Relaxed crystal structures

SmGaTe2 (P21/m), relaxed in HSE06+D3:
{"group": "P2_1/m", "cell": {"a": 6.057, "b": 4.276, "c": 8.579, "beta": 110.46}, "sites": [["Sm", "2e", 0.1322, 0.25, 0.2901], ["Ga", "2e", 0.257, 0.25, 0.8097], ["Te", "2e", 0.7022, 0.25, 0.4235], ["Te", "2e", 0.7267, 0.25, 0.9292]]}

SmGaTe2 (R-3m), relaxed in HSE06+D3:
{"group": "R-3m", "cell": {"a": 4.307, "c": 22.345}, "sites": [["Ga", "3a", 0, 0, 0], ["Sm", "3b", 0, 0, 0.5], ["Te", "6c", 0, 0, 0.2493]]}

Sr3Ga4O9 (P-1), relaxed in HSE06+D3:
{"group": "P-1", "cell": {"a": 6.695, "b": 7.968, "c": 9.641, "alpha": 85.11, "beta": 72.53, "gamma": 74.31}, "sites": [["Sr", "2i", 0.0597, 0.0525, 0.1881], ["Sr", "2i", 0.1846, 0.5687, 0.1783], ["Sr", "2i", 0.3127, 0.2158, 0.4607], ["Ga", "2i", 0.2499, 0.7521, 0.4437], ["Ga", "2i", 0.3353, 0.5511, 0.7334], ["Ga", "2i", 0.3886, 0.1698, 0.8001], ["Ga", "2i", 0.4381, 0.8038, 0.9199], ["O", "2i", 0.0175, 0.8193, 0.3759], ["O", "2i", 0.2047, 0.3731, 0.7611], ["O", "2i", 0.2168, 0.7425, 0.6391], ["O", "2i", 0.2402, 0.0148, 0.8999], ["O", "2i", 0.2915, 0.2433, 0.2028], ["O", "2i", 0.2999, 0.6338, 0.9139], ["O", "2i", 0.3758, 0.5227, 0.3722], ["O", "2i", 0.4114, 0.8001, 0.1155], ["O", "2i", 0.4371, 0.8995, 0.3856]]}

LaGaSe2 (Pm), relaxed in HSE06+D3:
{"group": "Pm", "cell": {"a": 4.125, "b": 4.177, "c": 5.794, "beta": 110.26}, "sites": [["La", "1a", 0, 0, 0], ["Ga", "1b", 0.3195, 0.5, 0.4145], ["Se", "1a", 0.7205, 0, 0.4252], ["Se", "1b", 0.4348, 0.5, 0.8591]]}

LaGaSe2 (Cmcm), relaxed in HSE06+D3:
{"group": "Cmcm", "cell": {"a": 4.101, "b": 24.667, "c": 4.165}, "sites": [["La", "4c", 0, 0.1738, 0.25], ["Ga", "4c", 0, 0.4749, 0.25], ["Se", "4c", 0, 0.2975, 0.25], ["Se", "4c", 0, 0.9159, 0.25]]}

Ga4Se3S (P63mc), relaxed in HSE06+D3:
{"group": "P6_3mc", "cell": {"a": 3.692, "c": 31.087}, "sites": [["Ga", "2a", 0, 0, 0], ["Ga", "2a", 0, 0, 0.0783], ["Ga", "2b", "1/3", "2/3", 0.2472], ["Ga", "2b", "1/3", "2/3", 0.3253], ["Se", "2a", 0, 0, 0.2095], ["Se", "2a", 0, 0, 0.363], ["Se", "2b", "1/3", "2/3", 0.9623], ["S", "2b", "1/3", "2/3", 0.1106]]}

Ga4Se3S (P-6m2), relaxed in HSE06+D3:
{"group": "P-6m2", "cell": {"a": 7.376, "c": 15.546}, "sites": [["Ga", "2g", 0, 0, 0.0781], ["Ga", "6n", 0.5028, 0.4972, 0.0782], ["S", "2i", "2/3", "1/3", 0.1448], ["Se", "6n", 0.1671, 0.8329, 0.1531], ["Ga", "2i", "2/3", "1/3", 0.4221], ["Ga", "6n", 0.1692, 0.8308, 0.4217], ["S", "2h", "1/3", "2/3", 0.3556], ["Se", "6n", 0.8332, 0.1668, 0.3467]]}

Ba3Ga4O9 (P-1), relaxed in HSE06+D3:
{"group": "P-1", "cell": {"a": 6.966, "b": 8.21, "c": 9.874, "alpha": 85.33, "beta": 74.1, "gamma": 73.69}, "sites": [["Ba", "2i", 0.0532, 0.0565, 0.1869], ["Ba", "2i", 0.1782, 0.5635, 0.1595], ["Ba", "2i", 0.2939, 0.2182, 0.4653], ["Ga", "2i", 0.2585, 0.7347, 0.4332], ["Ga", "2i", 0.3318, 0.5579, 0.7282], ["Ga", "2i", 0.4049, 0.1789, 0.802], ["Ga", "2i", 0.4349, 0.8153, 0.914], ["O", "2i", 0.0334, 0.803, 0.364], ["O", "2i", 0.1899, 0.7197, 0.6253], ["O", "2i", 0.2191, 0.3779, 0.7718], ["O", "2i", 0.2611, 0.0279, 0.8903], ["O", "2i", 0.2832, 0.6689, 0.8945], ["O", "2i", 0.3045, 0.236, 0.1968], ["O", "2i", 0.3905, 0.5147, 0.3624], ["O", "2i", 0.413, 0.7918, 0.1046], ["O", "2i", 0.4292, 0.8826, 0.3805]]}

LaGaSe2 (Pmc21), relaxed in HSE06+D3:
{"group": "Pmc2_1", "cell": {"a": 4.178, "b": 4.122, "c": 10.883}, "sites": [["La", "2a", 0, 0.743, 0], ["Ga", "2b", 0.5, 0.8524, 0.2072], ["Se", "2a", 0, 0.2513, 0.2116], ["Se", "2b", 0.5, 0.7552, 0.4293]]}
